Relaxed structures from a DFT study of the gas-phase oxidative addition Ir(hfac)(CO) + NH3 → IrH(hfac)(NH2)(CO); hfac: hexafluoroacetylacetonate

They can include metastable forms and fragments. Learned potentials proposed many of the starting structures.

A free molecule (6 C, 6 F, 4 H, 1 Ir, 1 N and 3 O atoms, singlet), relaxed in ωB97X-D3(BJ):
21
pbc="F F F"
Ir 0.248 -1.756 0.514
C -0.73 -3.249 0.973
O -1.335 -4.167 1.278
H -0.111 -1.167 1.899
N 1.895 -2.74 0.359
H 2.735 -2.174 0.419
H 2.058 -3.64 0.786
O -1.473 -0.628 0.041
C -1.458 0.581 -0.279
C -0.353 1.444 -0.415
H -0.537 2.479 -0.69
C 0.966 1.024 -0.26
O 1.41 -0.121 0.044
C 2.106 2.04 -0.499
F 1.649 3.272 -0.768
F 2.861 1.643 -1.534
F 2.887 2.116 0.587
C -2.874 1.139 -0.553
F -3.626 1.039 0.553
F -2.856 2.428 -0.926
F -3.465 0.435 -1.528

The reactants' complex (6 C, 6 F, 4 H, 1 Ir, 1 N and 3 O atoms, singlet), relaxed in ωB97X-D3(BJ):
21
pbc="F F F"
Ir -0.351 0.721 1.537
C -0.558 2.288 2.436
O -0.696 3.264 3.034
O 0.044 1.656 -0.209
C 0.288 1.077 -1.296
C 0.345 -0.303 -1.566
H 0.57 -0.622 -2.581
C 0.129 -1.275 -0.595
O -0.144 -1.113 0.633
C 0.222 -2.763 -0.983
F 1.197 -3.365 -0.281
F 0.481 -2.946 -2.287
F -0.933 -3.389 -0.701
C 0.561 2.075 -2.442
F 0.758 1.459 -3.62
F 1.657 2.8 -2.169
F -0.472 2.916 -2.586
N -0.728 -0.449 3.211
H -0.661 -1.422 2.913
H -1.658 -0.304 3.595
H -0.053 -0.303 3.957
